Relaxed point defects in Sm3NS3 (Pnma)

Each is one defect in a periodic cell, named by the atoms that it adds and removes. Nearby atoms may have rearranged, and its site needn't be the most stable one. Unless it was free, the lattice is the bulk crystal's, which may come from another functional.

One interstitial As atom (AsN12S36Sm36, charge -1), loosely relaxed in r2SCAN:
85
Lattice="0 -11.8281 0 -12.1643 0 0 0 0 -13.0389" pbc="T T T"
S -1.617 -10.801 -13.033
S -1.621 -6.939 -13.037
S -1.606 -2.956 -13.035
S -4.977 -2.959 -11.794
S -4.983 -10.84 -11.712
S -4.98 -6.9 -11.714
Sm -6.952 -8.867 -11.372
Sm -2.586 -4.964 -11.385
Sm -6.947 -4.927 -11.374
Sm -6.945 -0.993 -11.374
Sm -2.587 -0.948 -11.383
Sm -2.612 -8.869 -11.294
Sm -11.583 -10.821 -11.235
Sm -11.587 -6.918 -11.238
Sm -11.596 -2.955 -11.214
S -8.82 -10.836 -10.582
S -8.826 -6.905 -10.582
S -8.799 -2.958 -10.617
N -0.465 -8.87 -10.469
N -0.447 -4.957 -10.533
N -0.446 -0.956 -10.535
As -3.056 -2.957 -9.288
N -6.554 -8.873 -9.182
N -6.625 -4.941 -9.178
N -6.623 -0.975 -9.177
S -2.733 -10.82 -9.088
S -2.734 -6.921 -9.087
Sm -5.529 -10.861 -8.454
Sm -5.532 -6.881 -8.457
Sm -8.773 -4.949 -8.368
Sm -5.709 -2.957 -8.352
Sm -8.771 -0.963 -8.369
Sm -8.698 -8.867 -8.343
Sm -0.878 -8.872 -8.276
Sm -0.803 -4.989 -8.329
Sm -0.801 -0.925 -8.33
S -10.989 -2.958 -8.052
S -11.041 -10.805 -7.91
S -11.044 -6.938 -7.908
S -2.141 -2.956 -7.249
S -7.744 -10.838 -6.653
S -7.743 -6.904 -6.652
S -7.866 -2.957 -6.596
S -4.461 -8.87 -6.457
S -4.581 -4.982 -6.411
S -4.581 -0.935 -6.407
S -1.085 -8.866 -5.217
S -1.067 -5.015 -5.042
S -1.062 -0.897 -5.047
Sm -11.265 -10.817 -4.855
Sm -11.263 -6.915 -4.855
Sm -11.323 -2.96 -4.889
Sm -3.488 -10.846 -4.765
Sm -3.489 -6.896 -4.763
Sm -3.495 -2.961 -4.762
Sm -6.648 -8.872 -4.652
Sm -6.686 -4.941 -4.607
Sm -6.687 -0.976 -4.609
S -9.391 -8.867 -4.011
S -9.446 -4.928 -4.025
S -9.451 -0.984 -4.025
N -5.626 -10.826 -3.897
N -5.626 -6.917 -3.895
N -5.676 -2.957 -3.918
N -11.647 -10.814 -2.664
N -11.646 -6.925 -2.663
N -11.672 -2.955 -2.703
S -3.337 -8.87 -2.572
S -3.364 -4.928 -2.534
S -3.365 -0.988 -2.537
Sm -0.544 -8.87 -1.965
Sm -0.551 -4.941 -2.015
Sm -0.553 -0.973 -2.013
Sm -9.522 -10.84 -1.823
Sm -9.523 -6.898 -1.82
Sm -9.545 -2.958 -1.85
Sm -5.199 -10.836 -1.722
Sm -5.198 -6.904 -1.72
Sm -5.227 -2.959 -1.738
S -7.163 -8.871 -1.359
S -7.176 -4.942 -1.383
S -7.176 -0.973 -1.385
S -10.535 -4.924 -0.17
S -10.533 -0.987 -0.172
S -10.508 -8.871 -0.149

One interstitial As atom (AsN12S36Sm36, charge +1), loosely relaxed in r2SCAN:
85
Lattice="0 -11.8281 0 -12.1643 0 0 0 0 -13.0389" pbc="T T T"
S -1.603 -6.896 -12.953
S -1.56 -10.825 -12.947
S -1.576 -2.965 -12.946
S -4.867 -10.477 -11.766
S -4.9 -3.314 -11.75
Sm -7.968 -1.004 -11.708
S -4.997 -6.899 -11.64
Sm -6.985 -8.83 -11.322
Sm -6.998 -4.988 -11.323
Sm -2.497 -0.972 -11.265
Sm -2.592 -8.825 -11.24
Sm -2.598 -4.965 -11.239
Sm -11.615 -10.797 -11.109
Sm -11.56 -6.898 -11.136
Sm -11.625 -2.997 -11.112
As -5.388 -0.978 -10.801
S -8.905 -10.732 -10.402
N -0.427 -8.843 -10.378
S -8.832 -6.91 -10.423
N -0.433 -4.953 -10.38
S -8.919 -3.087 -10.395
N -0.422 -0.982 -10.369
N -6.631 -0.995 -9.406
N -6.56 -8.881 -9.123
N -6.566 -4.933 -9.123
S -2.696 -10.812 -9.03
S -2.724 -6.901 -9.019
S -2.698 -2.983 -9.036
Sm -5.468 -10.754 -8.397
Sm -5.504 -6.902 -8.423
Sm -5.474 -3.052 -8.409
Sm -8.737 -0.988 -8.274
Sm -0.857 -8.862 -8.196
Sm -8.702 -8.845 -8.217
Sm -8.703 -4.961 -8.212
Sm -0.862 -4.938 -8.197
Sm -0.894 -0.986 -8.184
S -11.054 -10.861 -7.824
S -11.044 -6.899 -7.814
S -11.058 -2.94 -7.821
S -7.655 -10.884 -6.64
S -7.652 -6.905 -6.569
S -7.653 -2.921 -6.642
S -4.434 -0.989 -6.455
S -4.436 -8.873 -6.422
S -4.436 -4.933 -6.423
S -1.085 -8.867 -5.149
S -1.087 -4.93 -5.149
S -1.106 -0.983 -5.134
Sm -11.304 -10.842 -4.841
Sm -11.284 -6.897 -4.814
Sm -11.307 -2.952 -4.843
Sm -3.445 -10.847 -4.727
Sm -3.435 -6.904 -4.719
Sm -3.447 -2.958 -4.727
Sm -6.61 -8.868 -4.579
Sm -6.61 -4.939 -4.58
Sm -6.612 -0.988 -4.627
S -9.411 -8.882 -4.052
S -9.412 -4.916 -4.056
S -9.41 -0.985 -4.057
N -5.583 -10.851 -3.883
N -5.567 -6.902 -3.862
N -5.584 -2.954 -3.881
N -11.668 -10.851 -2.633
N -11.659 -6.897 -2.616
N -11.67 -2.947 -2.633
S -3.314 -8.879 -2.523
S -3.315 -4.926 -2.524
S -3.323 -0.988 -2.5
Sm -9.526 -10.814 -1.879
Sm -0.533 -8.869 -1.892
Sm -0.535 -4.93 -1.891
Sm -9.528 -2.988 -1.885
Sm -0.553 -0.985 -1.914
Sm -9.516 -6.901 -1.797
Sm -5.174 -10.834 -1.688
Sm -5.162 -6.904 -1.668
Sm -5.174 -2.971 -1.686
S -7.163 -8.87 -1.388
S -7.164 -4.937 -1.388
S -7.172 -0.988 -1.385
S -10.468 -8.883 -0.103
S -10.47 -4.917 -0.102
S -10.447 -0.988 -0.086

One interstitial As atom (AsN12S36Sm36, charge +3), loosely relaxed in r2SCAN:
85
Lattice="0 -11.8281 0 -12.1643 0 0 0 0 -13.0389" pbc="T T T"
S -1.667 -10.875 -12.972
S -1.592 -6.9 -12.993
S -1.666 -2.923 -12.97
S -5.014 -10.863 -11.687
S -5.003 -6.899 -11.729
S -5.013 -2.935 -11.687
Sm -11.598 -10.626 -11.406
Sm -6.987 -8.86 -11.381
Sm -2.66 -8.837 -11.358
Sm -2.66 -4.962 -11.355
Sm -6.987 -4.938 -11.38
Sm -11.596 -3.176 -11.405
Sm -7.031 -0.983 -11.37
Sm -2.733 -0.986 -11.298
Sm -11.583 -6.901 -11.137
N -0.493 -8.871 -10.458
S -8.812 -6.899 -10.516
N -0.488 -4.934 -10.458
S -8.877 -10.817 -10.446
S -8.877 -2.978 -10.447
N -0.347 -0.988 -10.327
As -11.13 -0.985 -9.265
S -2.734 -10.857 -9.191
N -6.54 -8.86 -9.178
S -2.765 -6.899 -9.156
N -6.539 -4.938 -9.178
S -2.732 -2.948 -9.191
N -6.466 -0.986 -9.184
Sm -5.464 -10.797 -8.476
Sm -5.462 -3 -8.474
Sm -5.495 -6.899 -8.433
Sm -0.974 -8.852 -8.265
Sm -8.629 -8.849 -8.315
Sm -0.969 -4.954 -8.265
Sm -8.629 -4.947 -8.315
Sm -8.45 -0.984 -8.221
S -11.126 -6.905 -7.948
S -11.417 -11.017 -7.722
S -11.414 -2.786 -7.725
Sm -1.634 -0.989 -7.687
S -7.647 -10.809 -6.609
S -7.682 -6.898 -6.615
S -7.646 -2.987 -6.609
S -4.348 -8.891 -6.465
S -4.348 -4.91 -6.463
S -4.245 -0.986 -6.485
S -1.037 -8.88 -5.179
S -1.033 -4.918 -5.18
S -1.09 -0.983 -4.965
Sm -11.228 -6.902 -4.893
Sm -11.223 -10.829 -4.78
Sm -11.223 -2.963 -4.78
Sm -3.41 -6.902 -4.746
Sm -3.415 -10.812 -4.64
Sm -6.58 -8.868 -4.636
Sm -6.581 -4.933 -4.636
Sm -3.414 -2.988 -4.64
Sm -6.581 -0.986 -4.599
S -9.363 -8.875 -4.039
S -9.367 -4.925 -4.038
S -9.353 -0.984 -4.012
N -5.56 -10.849 -3.889
N -5.548 -6.898 -3.917
N -5.56 -2.949 -3.889
N -11.629 -6.899 -2.694
N -11.634 -10.839 -2.615
N -11.634 -2.959 -2.615
S -3.301 -8.872 -2.503
S -3.301 -4.929 -2.504
S -3.333 -0.986 -2.457
Sm -0.512 -8.844 -1.971
Sm -0.513 -4.955 -1.97
Sm -9.465 -6.902 -1.887
Sm -0.519 -0.986 -1.919
Sm -9.466 -10.846 -1.818
Sm -9.466 -2.952 -1.819
Sm -5.187 -10.838 -1.677
Sm -5.171 -6.9 -1.716
Sm -5.188 -2.96 -1.676
S -7.151 -8.868 -1.376
S -7.152 -4.932 -1.376
S -7.147 -0.985 -1.359
S -10.469 -8.828 -0.138
S -10.468 -4.973 -0.141
S -10.471 -0.986 -0.109

One interstitial As atom (AsN12S36Sm36, atomic moments summing to 0.6 μB), loosely relaxed in r2SCAN:
85
Lattice="0 -11.8281 0 -12.1643 0 0 0 0 -13.0389" pbc="T T T"
S -1.619 -2.956 -13.027
S -4.96 -2.959 -11.763
S -4.987 -10.838 -11.717
S -4.988 -6.904 -11.717
Sm -6.963 -8.871 -11.371
Sm -2.605 -5.023 -11.449
Sm -6.954 -4.917 -11.364
Sm -6.951 -1.001 -11.365
Sm -2.602 -0.889 -11.447
Sm -2.613 -8.868 -11.304
Sm -11.591 -10.821 -11.222
Sm -11.592 -6.917 -11.223
Sm -11.597 -2.956 -11.217
S -8.819 -10.846 -10.573
S -8.822 -6.896 -10.572
S -8.815 -2.957 -10.603
N -0.465 -8.869 -10.464
N -0.484 -4.937 -10.516
N -0.481 -0.977 -10.517
As -2.982 -2.956 -9.381
N -6.551 -8.872 -9.181
N -6.607 -4.926 -9.166
N -6.604 -0.988 -9.167
S -2.741 -10.817 -9.102
S -2.744 -6.925 -9.102
Sm -5.532 -10.852 -8.443
Sm -5.532 -6.889 -8.445
Sm -8.757 -4.937 -8.356
Sm -8.755 -0.977 -8.359
Sm -8.69 -8.869 -8.338
Sm -0.884 -8.871 -8.268
Sm -0.803 -5.036 -8.309
Sm -5.693 -2.957 -8.322
Sm -0.797 -0.88 -8.309
S -11.029 -2.959 -8.024
S -11.032 -10.797 -7.923
S -11.033 -6.944 -7.918
S -2.221 -2.954 -7.331
S -7.745 -10.845 -6.649
S -7.744 -6.898 -6.648
S -7.833 -2.957 -6.607
S -4.447 -8.87 -6.455
S -4.574 -4.981 -6.407
S -4.574 -0.933 -6.407
S -1.079 -8.868 -5.215
S -1.069 -4.997 -5.075
S -1.065 -0.913 -5.08
Sm -11.257 -10.826 -4.862
Sm -11.255 -6.909 -4.861
Sm -11.312 -2.954 -4.882
Sm -3.482 -10.845 -4.753
Sm -3.48 -6.898 -4.751
Sm -3.502 -2.958 -4.752
Sm -6.651 -8.872 -4.654
Sm -6.682 -4.947 -4.599
Sm -6.682 -0.969 -4.6
S -9.396 -8.869 -4.01
S -9.441 -4.92 -4.024
S -9.442 -0.99 -4.024
N -5.627 -10.827 -3.898
N -5.626 -6.916 -3.897
N -5.657 -2.957 -3.909
N -11.647 -10.82 -2.675
N -11.644 -6.919 -2.672
N -11.678 -2.956 -2.699
S -3.342 -8.872 -2.564
S -3.36 -4.925 -2.525
S -3.359 -0.991 -2.527
Sm -0.543 -8.87 -1.987
Sm -0.548 -4.942 -2.019
Sm -0.549 -0.973 -2.017
Sm -9.522 -10.843 -1.821
Sm -9.521 -6.898 -1.82
Sm -9.55 -2.957 -1.833
Sm -5.207 -10.842 -1.72
Sm -5.207 -6.901 -1.718
Sm -5.227 -2.957 -1.727
S -7.167 -8.872 -1.355
S -7.179 -4.934 -1.374
S -7.179 -0.98 -1.376
S -10.544 -4.933 -0.161
S -10.544 -0.981 -0.162
S -10.522 -8.871 -0.136
S -1.595 -10.782 -0.007
S -1.597 -6.958 -0.009

One interstitial As atom (AsN12S36Sm36, charge +2, atomic moments summing to 0.6 μB), loosely relaxed in r2SCAN:
85
Lattice="0 -11.8281 0 -12.1643 0 0 0 0 -13.0389" pbc="T T T"
S -1.631 -10.842 -12.952
S -1.628 -6.874 -12.918
S -1.631 -2.983 -12.918
S -4.972 -10.843 -11.669
S -4.97 -6.909 -11.664
S -4.974 -2.952 -11.663
Sm -6.93 -8.874 -11.345
Sm -6.934 -4.932 -11.325
Sm -6.932 -0.984 -11.344
Sm -2.63 -8.877 -11.239
Sm -2.641 -4.93 -11.193
Sm -2.632 -0.98 -11.239
Sm -11.614 -10.843 -11.13
Sm -11.608 -6.884 -11.071
Sm -11.607 -2.972 -11.072
S -8.81 -6.903 -10.554
S -8.808 -2.958 -10.55
S -8.812 -10.842 -10.546
N -0.482 -8.874 -10.408
N -0.496 -4.928 -10.363
N -0.483 -0.984 -10.408
N -6.564 -8.881 -9.135
N -6.565 -4.93 -9.121
N -6.566 -0.979 -9.134
S -2.758 -10.843 -9.028
S -2.753 -6.905 -9.023
S -2.752 -2.954 -9.026
Sm -5.526 -10.843 -8.432
Sm -8.712 -8.828 -8.392
Sm -5.533 -6.895 -8.401
Sm -5.531 -2.961 -8.401
Sm -8.714 -1.027 -8.391
Sm -8.712 -4.93 -8.306
Sm -0.9 -8.857 -8.223
Sm -0.892 -4.932 -8.165
Sm -0.901 -1.005 -8.224
S -11.07 -10.845 -7.967
S -11.066 -6.898 -7.893
S -11.067 -2.963 -7.891
S -7.871 -10.842 -6.558
S -7.763 -6.912 -6.588
S -7.763 -2.947 -6.59
S -4.495 -8.857 -6.421
S -4.427 -4.931 -6.421
S -4.5 -1.005 -6.421
Sm -10.461 -10.836 -5.258
S -0.993 -8.693 -5.265
S -1.011 -1.169 -5.264
S -1.025 -4.926 -5.106
Sm -3.639 -10.847 -4.772
Sm -11.186 -6.846 -4.79
Sm -11.188 -3 -4.789
Sm -3.447 -6.885 -4.726
Sm -3.45 -2.978 -4.725
Sm -6.636 -8.82 -4.569
Sm -6.623 -4.931 -4.611
Sm -6.64 -1.044 -4.567
As -0.83 -10.847 -3.988
N -5.664 -10.846 -3.852
S -9.368 -8.829 -3.862
N -5.586 -6.884 -3.863
S -9.357 -4.925 -3.885
N -5.589 -2.977 -3.861
S -9.37 -1.02 -3.865
N -11.658 -10.844 -2.794
N -11.635 -6.891 -2.585
N -11.634 -2.962 -2.584
S -3.312 -8.853 -2.546
S -3.309 -4.931 -2.519
S -3.313 -1.009 -2.544
Sm -0.537 -4.929 -1.894
Sm -9.418 -10.843 -1.733
Sm -5.138 -10.845 -1.663
Sm -0.556 -8.699 -1.745
Sm -9.483 -6.862 -1.678
Sm -5.156 -6.888 -1.672
Sm -9.485 -2.994 -1.678
Sm -5.157 -2.972 -1.671
Sm -0.555 -1.156 -1.742
S -7.144 -8.885 -1.321
S -7.141 -4.931 -1.293
S -7.144 -0.977 -1.323
S -10.512 -8.908 -0.093
S -10.51 -0.95 -0.09
S -10.546 -4.928 -0.037

One interstitial As atom (AsN12S36Sm36, charge +3), relaxed in HSE06:
85
Lattice="0 -11.8281 0 -12.1643 0 0 0 0 -13.0389" pbc="T T T"
S -1.567 -6.9 -12.976
S -1.647 -10.88 -12.949
S -1.644 -2.92 -12.946
S -4.988 -10.865 -11.685
S -4.974 -6.899 -11.731
S -4.986 -2.931 -11.686
Sm -11.588 -10.63 -11.404
Sm -6.928 -8.858 -11.369
Sm -2.615 -8.838 -11.357
Sm -2.615 -4.962 -11.354
Sm -6.926 -4.939 -11.367
Sm -11.586 -3.173 -11.401
Sm -6.974 -0.983 -11.351
Sm -2.685 -0.986 -11.279
Sm -11.573 -6.901 -11.137
N -0.471 -8.875 -10.467
S -8.779 -6.898 -10.535
N -0.467 -4.93 -10.466
S -8.845 -2.981 -10.451
S -8.847 -10.814 -10.45
N -0.319 -0.987 -10.301
S -2.724 -10.849 -9.177
N -6.5 -8.854 -9.186
S -2.737 -6.899 -9.154
N -6.5 -4.945 -9.184
S -2.722 -2.957 -9.178
As -11.122 -0.986 -9.222
N -6.436 -0.985 -9.186
Sm -5.453 -10.795 -8.477
Sm -5.453 -3.002 -8.476
Sm -5.468 -6.899 -8.434
Sm -8.562 -8.839 -8.339
Sm -0.932 -8.843 -8.295
Sm -8.562 -4.957 -8.338
Sm -0.928 -4.963 -8.294
Sm -8.408 -0.985 -8.249
S -11.115 -6.905 -7.965
S -11.462 -11.042 -7.707
S -11.457 -2.762 -7.711
Sm -1.643 -0.989 -7.676
S -7.631 -10.809 -6.638
S -7.652 -6.898 -6.64
S -7.63 -2.987 -6.637
S -4.244 -0.987 -6.477
S -4.379 -8.891 -6.436
S -4.38 -4.911 -6.435
S -1.046 -8.879 -5.172
S -1.044 -4.917 -5.173
S -1.114 -0.984 -4.961
Sm -11.274 -6.899 -4.869
Sm -11.27 -10.832 -4.759
Sm -11.27 -2.96 -4.759
Sm -3.457 -6.903 -4.735
Sm -3.454 -10.81 -4.63
Sm -6.592 -8.871 -4.631
Sm -6.594 -4.931 -4.631
Sm -3.454 -2.991 -4.63
Sm -6.595 -0.987 -4.596
S -9.392 -8.876 -4.038
S -9.394 -4.921 -4.037
S -9.376 -0.984 -4.01
N -5.58 -10.854 -3.895
N -5.573 -6.899 -3.919
N -5.58 -2.945 -3.895
N -11.65 -6.899 -2.691
N -11.654 -10.84 -2.614
N -11.655 -2.957 -2.614
S -3.325 -8.873 -2.498
S -3.326 -4.928 -2.499
S -3.355 -0.987 -2.456
Sm -0.522 -8.844 -1.977
Sm -0.522 -4.954 -1.977
Sm -9.51 -6.9 -1.895
Sm -0.527 -0.985 -1.918
Sm -9.511 -10.849 -1.823
Sm -9.511 -2.949 -1.823
Sm -5.229 -10.844 -1.701
Sm -5.214 -6.9 -1.739
Sm -5.229 -2.955 -1.702
S -7.164 -8.87 -1.382
S -7.164 -4.929 -1.382
S -7.163 -0.986 -1.365
S -10.501 -8.831 -0.157
S -10.501 -4.969 -0.159
S -10.497 -0.986 -0.13

One interstitial As atom (AsN12S36Sm36, charge +2, atomic moments summing to 0.6 μB), relaxed in HSE06:
85
Lattice="0 -11.8281 0 -12.1643 0 0 0 0 -13.0389" pbc="T T T"
S -1.609 -10.841 -12.927
S -1.601 -6.884 -12.899
S -1.604 -2.974 -12.899
S -4.963 -10.843 -11.658
S -4.958 -6.903 -11.658
S -4.96 -2.955 -11.657
Sm -6.89 -8.869 -11.327
Sm -6.9 -4.931 -11.306
Sm -6.892 -0.988 -11.327
Sm -2.592 -8.878 -11.223
Sm -2.597 -4.93 -11.184
Sm -2.593 -0.977 -11.223
Sm -11.605 -10.844 -11.128
Sm -11.599 -6.886 -11.064
Sm -11.598 -2.971 -11.066
S -8.792 -10.841 -10.551
S -8.791 -6.906 -10.556
S -8.79 -2.953 -10.553
N -0.465 -8.877 -10.406
N -0.475 -4.929 -10.366
N -0.466 -0.983 -10.406
N -6.547 -8.884 -9.135
N -6.545 -4.93 -9.124
N -6.549 -0.976 -9.135
S -2.742 -10.843 -9.021
S -2.731 -6.9 -9.021
S -2.732 -2.958 -9.023
Sm -5.525 -10.843 -8.424
Sm -8.669 -8.831 -8.392
Sm -5.525 -6.897 -8.405
Sm -5.525 -2.959 -8.406
Sm -8.671 -1.022 -8.39
Sm -8.666 -4.929 -8.314
Sm -0.867 -8.853 -8.244
Sm -0.85 -4.932 -8.188
Sm -0.868 -1.008 -8.244
S -11.067 -10.844 -7.951
S -11.057 -6.899 -7.902
S -11.058 -2.961 -7.902
S -7.874 -10.841 -6.569
S -7.733 -6.907 -6.613
S -7.734 -2.951 -6.614
S -4.507 -8.86 -6.398
S -4.444 -4.931 -6.399
S -4.511 -1.005 -6.398
S -0.978 -8.692 -5.262
S -0.996 -1.17 -5.259
Sm -10.455 -10.833 -5.247
S -1.032 -4.927 -5.089
Sm -11.217 -6.838 -4.758
Sm -11.22 -3.012 -4.757
Sm -3.675 -10.848 -4.749
Sm -3.491 -6.887 -4.707
Sm -3.492 -2.977 -4.707
Sm -6.645 -8.823 -4.572
Sm -6.627 -4.932 -4.609
Sm -6.648 -1.041 -4.571
As -0.868 -10.847 -4.013
S -9.374 -8.825 -3.879
N -5.608 -6.887 -3.864
S -9.368 -4.926 -3.889
N -5.611 -2.975 -3.864
S -9.378 -1.024 -3.883
N -5.682 -10.845 -3.849
N -11.697 -10.844 -2.832
N -11.653 -6.886 -2.575
N -11.652 -2.967 -2.575
S -3.34 -8.853 -2.53
S -3.335 -4.931 -2.506
S -3.342 -1.01 -2.528
Sm -0.547 -4.928 -1.884
Sm -9.469 -10.843 -1.764
Sm -0.565 -8.693 -1.764
Sm -0.565 -1.162 -1.76
Sm -5.189 -10.845 -1.68
Sm -9.523 -6.865 -1.69
Sm -5.206 -6.891 -1.692
Sm -9.523 -2.993 -1.69
Sm -5.207 -2.972 -1.692
S -7.167 -8.89 -1.331
S -7.161 -4.932 -1.3
S -7.167 -0.972 -1.334
S -10.534 -8.914 -0.121
S -10.558 -4.928 -0.054
S -10.532 -0.945 -0.119

One interstitial As atom (AsN12S36Sm36, charge +1), relaxed in HSE06:
85
Lattice="0 -11.8281 0 -12.1643 0 0 0 0 -13.0389" pbc="T T T"
S -1.537 -10.827 -12.924
S -1.585 -6.897 -12.933
S -1.552 -2.964 -12.922
S -4.853 -10.461 -11.747
S -4.885 -3.33 -11.73
Sm -7.951 -0.999 -11.72
S -4.99 -6.898 -11.623
Sm -6.943 -8.819 -11.296
Sm -6.958 -4.997 -11.296
Sm -2.56 -8.827 -11.226
Sm -2.567 -4.964 -11.225
Sm -2.46 -0.973 -11.248
Sm -11.606 -10.794 -11.101
Sm -11.562 -6.897 -11.134
Sm -11.617 -3 -11.103
As -5.369 -0.983 -10.835
S -8.895 -10.731 -10.425
N -0.411 -8.843 -10.381
S -8.818 -6.909 -10.432
N -0.42 -4.953 -10.382
S -8.907 -3.084 -10.419
N -0.402 -0.982 -10.375
N -6.611 -0.996 -9.446
N -6.549 -8.876 -9.115
N -6.555 -4.937 -9.114
S -2.672 -10.816 -9.024
S -2.705 -6.901 -9.012
S -2.676 -2.98 -9.03
Sm -5.461 -10.749 -8.413
Sm -5.5 -6.902 -8.417
Sm -5.467 -3.058 -8.423
Sm -8.692 -0.988 -8.299
Sm -0.817 -8.865 -8.219
Sm -8.668 -8.841 -8.23
Sm -8.67 -4.964 -8.225
Sm -0.823 -4.935 -8.22
Sm -0.84 -0.987 -8.209
S -11.037 -10.859 -7.826
S -11.035 -6.898 -7.823
S -11.04 -2.943 -7.822
S -7.638 -10.888 -6.668
S -7.638 -2.917 -6.67
S -7.645 -6.905 -6.584
S -4.465 -8.879 -6.401
S -4.463 -4.929 -6.401
S -4.461 -0.989 -6.43
S -1.093 -8.87 -5.143
S -1.095 -4.926 -5.142
S -1.114 -0.982 -5.125
Sm -11.34 -10.844 -4.816
Sm -11.322 -6.898 -4.8
Sm -11.343 -2.948 -4.818
Sm -3.487 -10.851 -4.713
Sm -3.475 -6.906 -4.708
Sm -3.487 -2.955 -4.713
Sm -6.622 -8.87 -4.569
Sm -6.622 -4.937 -4.569
Sm -6.62 -0.989 -4.621
S -9.433 -8.88 -4.056
S -9.435 -4.917 -4.059
S -9.425 -0.985 -4.048
N -5.601 -10.854 -3.876
N -5.587 -6.902 -3.868
N -5.601 -2.952 -3.874
N -11.678 -10.852 -2.625
N -11.676 -6.897 -2.621
N -11.68 -2.945 -2.625
S -3.338 -8.878 -2.519
S -3.34 -4.928 -2.52
S -3.34 -0.988 -2.492
Sm -9.558 -10.806 -1.888
Sm -0.542 -8.868 -1.902
Sm -0.545 -4.931 -1.901
Sm -9.559 -2.996 -1.892
Sm -0.555 -0.985 -1.913
Sm -9.558 -6.901 -1.811
Sm -5.206 -10.831 -1.7
Sm -5.203 -6.905 -1.693
Sm -5.206 -2.973 -1.699
S -7.171 -8.868 -1.394
S -7.171 -4.939 -1.394
S -7.179 -0.988 -1.375
S -10.497 -8.879 -0.126
S -10.499 -4.919 -0.125
S -10.418 -0.988 -0.088

One interstitial As atom (AsN12S36Sm36, atomic moments summing to 0.6 μB), relaxed in HSE06:
85
Lattice="0 -11.8281 0 -12.1643 0 0 0 0 -13.0389" pbc="T T T"
S -1.576 -10.777 -13.023
S -1.578 -6.962 -13.024
S -1.609 -2.956 -13.004
S -4.973 -10.841 -11.703
S -4.974 -6.9 -11.703
S -4.954 -2.958 -11.749
Sm -2.563 -5.025 -11.436
Sm -2.561 -0.886 -11.435
Sm -6.92 -8.87 -11.349
Sm -2.576 -8.869 -11.282
Sm -6.915 -4.918 -11.338
Sm -6.913 -0.998 -11.339
Sm -11.576 -10.818 -11.221
Sm -11.578 -6.921 -11.223
Sm -11.598 -2.956 -11.214
S -8.796 -10.842 -10.579
S -8.799 -6.898 -10.579
S -8.795 -2.956 -10.605
N -0.446 -8.871 -10.47
N -0.466 -4.94 -10.517
N -0.463 -0.975 -10.518
As -2.966 -2.956 -9.39
N -6.536 -8.872 -9.177
N -6.596 -4.927 -9.158
N -6.594 -0.988 -9.158
S -2.716 -10.822 -9.094
S -2.718 -6.921 -9.093
Sm -5.526 -10.851 -8.445
Sm -8.655 -8.868 -8.351
Sm -5.526 -6.889 -8.447
Sm -8.725 -4.944 -8.369
Sm -8.724 -0.967 -8.371
Sm -0.848 -8.871 -8.293
Sm -0.772 -5.025 -8.332
Sm -5.701 -2.956 -8.323
Sm -0.766 -0.892 -8.331
S -11.018 -2.959 -8.035
S -11.03 -10.802 -7.937
S -11.032 -6.939 -7.932
S -2.209 -2.955 -7.34
S -7.727 -10.84 -6.67
S -7.726 -6.9 -6.668
S -7.826 -2.955 -6.629
S -4.472 -8.872 -6.432
S -4.578 -4.974 -6.395
S -4.579 -0.943 -6.394
S -1.083 -8.868 -5.202
S -1.076 -4.99 -5.056
S -1.073 -0.92 -5.061
Sm -11.346 -2.955 -4.85
Sm -11.293 -10.827 -4.836
Sm -11.293 -6.909 -4.836
Sm -3.52 -10.846 -4.743
Sm -3.519 -6.899 -4.742
Sm -3.54 -2.959 -4.75
Sm -6.659 -8.872 -4.645
Sm -6.685 -4.947 -4.601
Sm -6.686 -0.971 -4.601
S -9.414 -8.869 -4.014
S -9.457 -4.919 -4.031
S -9.457 -0.991 -4.031
N -5.642 -10.828 -3.903
N -5.642 -6.915 -3.902
N -5.669 -2.957 -3.916
N -11.666 -10.82 -2.671
N -11.664 -6.917 -2.668
N -11.696 -2.955 -2.69
S -3.36 -8.872 -2.56
S -3.38 -4.925 -2.528
S -3.379 -0.992 -2.529
Sm -0.548 -8.87 -1.987
Sm -0.557 -4.94 -2.019
Sm -0.557 -0.972 -2.018
Sm -9.563 -10.843 -1.832
Sm -9.564 -6.898 -1.831
Sm -9.589 -2.957 -1.846
Sm -5.264 -2.958 -1.75
Sm -5.246 -10.84 -1.745
Sm -5.245 -6.904 -1.743
S -7.177 -8.872 -1.363
S -7.187 -4.937 -1.388
S -7.187 -0.979 -1.389
S -10.54 -8.871 -0.157
S -10.566 -4.93 -0.18
S -10.565 -0.983 -0.182
